Relaxed structures: F-43m BAs(111)B on R-3m Th3N4(0001)

4 cells of BAs(111)B on 3 of Th3N4(0001), with [1-10] along [10-10]; the film is strained by −0.8% and −0.8% in the plane and +0.3% along its normal. The learned potential PET-MAD placed the film on the substrate, for up to three pairs of terminations. DFT then relaxed up to 6 Å on each side of the interface, with the rest of the substrate held and the rest of the film rigid, and the same atoms of each slab alone.

The interface (32 As, 32 B, 24 N and 18 Th atoms), relaxed in r2SCAN+rVV10:
106
Lattice="0 6.7065 0 -5.808 -3.3533 0 0 0 51.84" pbc="T T F"
N -1.953 1.102 6.527
N -3.889 4.456 6.527
N -0.017 4.456 6.527
Th -3.889 2.219 7.098
Th -0.017 2.219 7.098
Th -1.953 5.572 7.098
N -3.867 -0.002 8.921
N -5.803 3.352 8.921
N -1.931 3.352 8.921
Th -1.95 1.105 10.13
Th -3.887 4.458 10.13
Th -0.015 4.458 10.13
N -1.936 -1.118 11.314
N -3.872 2.236 11.314
N 0 2.235 11.314
Th -3.872 0 13.158
Th 0 0 13.158
Th -1.936 3.353 13.158
N -3.872 -2.236 13.733
N -1.936 1.118 13.733
N 0 4.471 13.733
N -3.872 0 15.609
N 0 0 15.609
N -1.936 3.353 15.609
Th -3.872 -2.236 16.184
Th -1.936 1.118 16.184
Th 0 4.471 16.184
N -1.936 -1.118 18.028
N -3.872 2.236 18.028
N 0 2.236 18.028
Th -3.866 0.003 19.227
Th -0.004 0.001 19.244
Th -1.935 3.352 19.181
N -1.948 1.185 20.395
N -0.053 4.422 20.417
N -3.805 4.45 20.419
Th -5.697 -1.163 22.158
Th -1.939 -1.006 22.181
Th -3.972 2.184 22.171
N -0.005 0.007 22.292
N -3.864 0.01 22.365
N -1.93 3.346 22.854
B -1.925 3.337 24.144
As -4.843 -1.671 25.501
As -1.945 -0.048 25.505
As -4.804 1.655 25.504
As -1.928 3.329 26.024
B -3.865 -0.021 26.288
B -0.922 1.56 26.369
B -3.964 3.348 26.369
B -0.898 5.086 26.372
As -3.864 -0.02 28.374
As -0.951 1.626 28.441
As -3.893 3.339 28.442
As -0.939 5.03 28.443
B -5.791 -0.026 29.11
B -2.904 1.65 29.109
B -2.897 5.02 29.109
B -5.8 3.332 29.161
As -5.799 -0.021 31.189
As -2.895 1.655 31.189
As -5.799 3.332 31.189
As -2.895 5.009 31.189
B -4.831 -1.698 31.887
B -1.927 -0.021 31.887
B -4.831 1.656 31.887
B -1.927 3.332 31.887
As -4.831 -1.698 33.957
As -1.927 -0.021 33.957
As -4.831 1.655 33.957
As -1.927 3.332 33.957
B -3.863 -0.021 34.654
B -0.959 1.656 34.654
B -3.863 3.332 34.654
B -0.959 5.009 34.654
As -3.863 -0.021 36.725
As -0.959 1.655 36.725
As -3.863 3.332 36.725
As -0.959 5.009 36.725
B -5.799 -0.021 37.422
B -2.895 1.656 37.422
B -5.799 3.332 37.422
B -2.895 5.009 37.422
As -5.799 -0.021 39.493
As -2.895 1.655 39.493
As -5.799 3.332 39.493
As -2.895 5.009 39.493
B -4.831 -1.698 40.19
B -1.927 -0.021 40.19
B -4.831 1.656 40.19
B -1.927 3.332 40.19
As -4.835 -1.7 42.245
As -1.924 -0.02 42.245
As -4.834 1.659 42.244
As -1.929 3.334 42.261
B -3.864 -0.021 42.9
B -0.957 1.649 42.955
B -3.874 3.332 42.956
B -0.956 5.016 42.956
As -3.869 -0.02 45.047
As -0.894 1.536 45.102
As -4.014 3.333 45.101
As -0.893 5.13 45.102
B -2.864 1.723 45.252
B -0.07 3.333 45.251
B -2.864 4.944 45.253

The strained slab of F-43m BAs(111)B alone (32 As and 32 B atoms), relaxed in r2SCAN+rVV10:
64
Lattice="0 6.7065 0 -5.808 -3.3533 0 0 0 33.6" pbc="T T F"
B -3.718 3.163 6.625
As -1.781 -0.192 7.091
As -4.673 -1.888 7.367
As -4.673 1.506 7.366
As -1.806 3.162 7.365
B -3.619 -0.191 8.004
B -0.863 1.401 8.003
B -0.861 4.923 8.004
B -3.718 3.163 8.351
As -3.718 -0.192 10.109
As -0.816 1.484 10.109
As -0.816 4.84 10.109
As -3.719 3.162 10.296
B -5.655 -0.191 10.822
B -2.738 1.462 10.856
B -5.681 3.162 10.856
B -2.738 4.861 10.856
As -5.657 -0.191 12.918
As -2.753 1.486 12.918
As -5.657 3.162 12.918
As -2.753 4.839 12.918
B -4.689 -1.868 13.615
B -1.784 -0.191 13.615
B -4.689 1.486 13.615
B -1.784 3.162 13.615
As -4.689 -1.868 15.685
As -1.785 -0.191 15.685
As -4.689 1.486 15.685
As -1.785 3.162 15.685
B -3.72 -0.191 16.382
B -0.817 1.486 16.382
B -3.72 3.162 16.382
B -0.817 4.839 16.382
As -3.721 -0.191 18.453
As -0.817 1.486 18.453
As -3.721 3.162 18.453
As -0.817 4.839 18.453
B -5.657 -0.191 19.15
B -2.752 1.486 19.15
B -5.657 3.162 19.15
B -2.752 4.839 19.15
As -5.657 -0.191 21.221
As -2.753 1.486 21.221
As -5.657 3.162 21.221
As -2.753 4.839 21.221
B -4.689 -1.868 21.918
B -1.784 -0.191 21.918
B -4.689 1.486 21.918
B -1.784 3.162 21.918
As -4.692 -1.87 23.973
As -1.781 -0.19 23.973
As -4.692 1.49 23.972
As -1.786 3.164 23.99
B -3.721 -0.191 24.628
B -0.814 1.479 24.683
B -3.731 3.162 24.684
B -0.813 4.846 24.684
As -3.726 -0.19 26.775
As -0.751 1.366 26.83
As -3.872 3.163 26.829
As -0.75 4.96 26.83
B -5.736 -0.191 26.979
B -2.721 1.553 26.98
B -2.721 4.774 26.981

The interface (32 As, 32 B, 24 N and 18 Th atoms), relaxed in r2SCAN+rVV10:
106
Lattice="0 6.7065 0 -5.808 -3.3533 0 0 0 53.76" pbc="T T F"
N -1.953 1.102 6.686
N -3.889 4.456 6.686
N -0.017 4.456 6.686
Th -3.889 2.219 7.257
Th -0.017 2.219 7.257
Th -1.953 5.572 7.257
N -3.867 -0.002 9.079
N -5.803 3.352 9.079
N -1.931 3.352 9.079
Th -1.95 1.105 10.289
Th -3.887 4.458 10.289
Th -0.015 4.458 10.289
N -1.936 -1.118 11.473
N -3.872 2.236 11.473
N 0 2.235 11.473
Th -3.872 0 13.316
Th 0 0 13.316
Th -1.936 3.353 13.316
N -3.872 -2.236 13.892
N -1.936 1.118 13.892
N 0 4.471 13.892
N -3.872 0 15.768
N 0 0 15.768
N -1.936 3.353 15.768
Th -3.872 -2.236 16.343
Th -1.936 1.118 16.343
Th 0 4.471 16.343
N -1.936 -1.118 18.187
N -3.872 2.236 18.187
N 0 2.236 18.187
Th 0 0.001 19.339
Th -3.872 0.001 19.456
Th -1.938 3.353 19.452
N -1.865 1.083 20.539
N -3.937 4.428 20.539
N -0.006 4.549 20.543
Th -5.805 -1.152 22.374
Th -3.905 2.251 22.384
Th -1.904 5.605 22.375
N -3.872 -0.004 22.518
N -1.937 3.353 22.554
N -5.807 -3.352 22.951
As -2.866 1.735 25.385
As -0.079 3.357 25.383
As -2.868 4.96 25.383
B -1.944 3.336 26.348
B -4.371 -0.91 26.564
B -2.828 0.022 26.559
B -4.41 0.894 26.559
As -1.938 3.35 28.397
As -4.81 -1.634 28.455
As -1.987 0.003 28.454
As -4.82 1.627 28.454
B -0.969 1.682 29.105
B -3.868 3.347 29.105
B -0.976 5.021 29.104
B -3.872 -0.002 29.268
As -3.872 -0.002 31.221
As -0.968 1.675 31.221
As -3.872 3.352 31.221
As -0.968 5.028 31.221
B -2.904 1.675 31.918
B 0.001 3.352 31.918
B -2.904 5.029 31.918
B 0.001 6.705 31.918
As -2.904 1.675 33.989
As 0 3.352 33.989
As -2.904 5.028 33.989
As 0 6.705 33.989
B -4.84 -1.678 34.686
B -1.935 -0.001 34.686
B -4.84 1.675 34.686
B -1.935 3.352 34.686
As -4.84 -1.678 36.756
As -1.936 -0.002 36.756
As -4.84 1.675 36.756
As -1.936 3.352 36.756
B -3.872 -0.001 37.454
B -0.968 1.675 37.454
B -3.872 3.352 37.454
B -0.968 5.029 37.454
As -3.872 -0.002 39.524
As -0.968 1.675 39.524
As -3.872 3.352 39.524
As -0.968 5.028 39.524
B -2.904 1.675 40.221
B 0.001 3.352 40.221
B -2.904 5.029 40.221
B 0.001 6.705 40.221
As -5.796 -3.332 42.298
As -2.928 -1.678 42.298
As -5.797 -0.02 42.298
As -2.904 1.676 42.253
B -1.933 -0.008 42.904
B -4.846 1.675 42.904
B -1.934 3.356 42.906
B -4.84 -1.677 43.146
As -1.949 0.012 44.969
As -4.83 1.677 44.97
As -1.947 3.339 44.971
B -0.972 5.029 45.288
As -4.844 -1.677 45.494
B -3.789 0.153 45.833
B -1.147 1.674 45.834
B -3.788 3.201 45.835
As -2.905 1.68 47.286

The strained slab of F-43m BAs(111)B alone (32 As and 32 B atoms), relaxed in r2SCAN+rVV10:
64
Lattice="0 6.7065 0 -5.808 -3.3533 0 0 0 35.84" pbc="T T F"
As -2.897 1.722 6.885
As -0.041 3.367 6.878
As -2.901 5.018 6.879
B -1.937 3.386 7.892
B -4.396 -0.873 8.163
B -2.865 0.012 8.173
B -4.396 0.895 8.172
As -4.822 -1.612 10.047
As -1.996 0.021 10.049
As -4.821 1.652 10.049
As -1.943 3.375 9.956
B -0.983 1.707 10.694
B -3.868 3.372 10.694
B -0.983 5.038 10.694
B -3.881 0.018 10.866
As -3.88 0.021 12.814
As -0.976 1.697 12.814
As -3.88 3.374 12.814
As -0.976 5.051 12.814
B -2.911 -1.656 13.511
B -0.007 0.021 13.511
B -2.911 1.697 13.511
B -0.007 3.374 13.511
As -2.912 -1.656 15.581
As -0.008 0.021 15.581
As -2.912 1.697 15.581
As -0.008 3.374 15.581
B -4.847 -1.656 16.279
B -1.943 0.021 16.279
B -4.847 1.697 16.279
B -1.943 3.374 16.279
As -4.848 -1.656 18.349
As -1.944 0.021 18.349
As -4.848 1.697 18.349
As -1.944 3.374 18.349
B -3.879 0.021 19.046
B -0.975 1.697 19.046
B -3.879 3.374 19.046
B -0.975 5.051 19.046
As -3.88 0.021 21.117
As -0.976 1.697 21.117
As -3.88 3.374 21.117
As -0.976 5.051 21.117
B -2.911 -1.656 21.814
B -0.007 0.021 21.814
B -2.911 1.697 21.814
B -0.007 3.374 21.814
As -2.912 1.698 23.846
As -5.804 -3.31 23.89
As -2.936 -1.656 23.89
As -5.805 0.002 23.89
B -1.941 0.014 24.497
B -4.854 1.698 24.497
B -1.941 3.378 24.498
B -4.848 -1.654 24.738
As -1.957 0.034 26.562
As -4.837 1.699 26.563
As -1.955 3.362 26.563
B -0.98 5.051 26.88
As -4.852 -1.655 27.087
B -3.797 0.175 27.425
B -1.155 1.696 27.426
B -3.796 3.223 27.427
As -2.913 1.702 28.878
